Relaxed crystal structures

Ba3Mg2Bi4 (C2/m), relaxed in r2SCAN+rVV10:
{"group": "C2/m", "cell": {"a": 18.258, "b": 4.934, "c": 7.955, "beta": 112.06}, "sites": [["Ba", "2a", 0, 0, 0], ["Ba", "4i", 0.1394, 0, 0.5771], ["Mg", "4i", 0.3228, 0, 0.023], ["Bi", "4i", 0.2078, 0, 0.1998], ["Bi", "4i", 0.4916, 0, 0.3044]]}

Li6Ba2Mg (C2/m), relaxed in r2SCAN+rVV10:
{"group": "C2/m", "cell": {"a": 11.223, "b": 6.782, "c": 7.406, "beta": 99.15}, "sites": [["Li", "4i", 0.1143, 0, 0.6614], ["Li", "8j", 0.1237, 0.2695, 0.3602], ["Ba", "4i", 0.3423, 0, 0.129], ["Mg", "2a", 0, 0, 0]]}

Li7Ba2 (C2/m), no spin, relaxed in r2SCAN+rVV10:
{"group": "C2/m", "cell": {"a": 11.058, "b": 7.101, "c": 7.217, "beta": 96.2}, "sites": [["Li", "4i", 0.1152, 0, 0.6536], ["Li", "8j", 0.1172, 0.2869, 0.37], ["Ba", "4i", 0.3338, 0, 0.1323], ["Li", "2a", 0, 0, 0]]}

BaMg2 (P63/mmc), relaxed in r2SCAN+rVV10:
{"group": "P6_3/mmc", "cell": {"a": 6.641, "c": 10.492}, "sites": [["Ba", "4f", "1/3", "2/3", 0.0557], ["Mg", "2a", 0, 0, 0], ["Mg", "6h", 0.84, 0.68, 0.25]]}

BaMg2 (P63/mmc), relaxed in r2SCANh:
{"group": "P6_3/mmc", "cell": {"a": 6.668, "c": 10.59}, "sites": [["Ba", "4f", "1/3", "2/3", 0.0551], ["Mg", "2a", 0, 0, 0], ["Mg", "6h", 0.8403, 0.6806, 0.25]]}

Na2Ba2Mg15 (R-3m), relaxed in r2SCAN+rVV10:
{"group": "R-3m", "cell": {"a": 10.809, "c": 15.386}, "sites": [["Na", "6c", 0, 0, 0.0967], ["Ba", "6c", 0, 0, 0.3402], ["Mg", "9d", 0.5, 0, 0.5], ["Mg", "18f", 0.3043, 0, 0], ["Mg", "18h", 0.1644, 0.8356, 0.4897]]}

Ba2Mg15Al2 (R-3m), relaxed in r2SCAN+rVV10:
{"group": "R-3m", "cell": {"a": 10.433, "c": 15.27}, "sites": [["Ba", "6c", 0, 0, 0.3319], ["Mg", "9d", 0.5, 0, 0.5], ["Mg", "18f", 0.2887, 0, 0], ["Mg", "18h", 0.1678, 0.8322, 0.4886], ["Al", "6c", 0, 0, 0.0908]]}

MgSnBi2 (I-42d), relaxed in r2SCAN+rVV10:
{"group": "I-42d", "cell": {"a": 6.695, "c": 13.251}, "sites": [["Mg", "4a", 0, 0, 0], ["Sn", "4b", 0, 0, 0.5], ["Bi", "8d", 0.2446, 0.25, 0.125]]}

Ba2Mg15Al2 (C2/m), relaxed in r2SCAN+rVV10:
{"group": "C2/m", "cell": {"a": 11.835, "b": 10.398, "c": 7.848, "beta": 99.43}, "sites": [["Ba", "4i", 0.336, 0, 0.6687], ["Mg", "4i", 0.0997, 0, 0.9063], ["Al", "4e", 0.25, 0.25, 0], ["Mg", "2c", 0, 0, 0.5], ["Mg", "8j", 0.1487, 0.1465, 0.2882], ["Mg", "4g", 0, 0.2915, 0], ["Mg", "8j", 0.4018, 0.2505, 0.3423], ["Mg", "4i", 0.6548, 0, 0.8515]]}
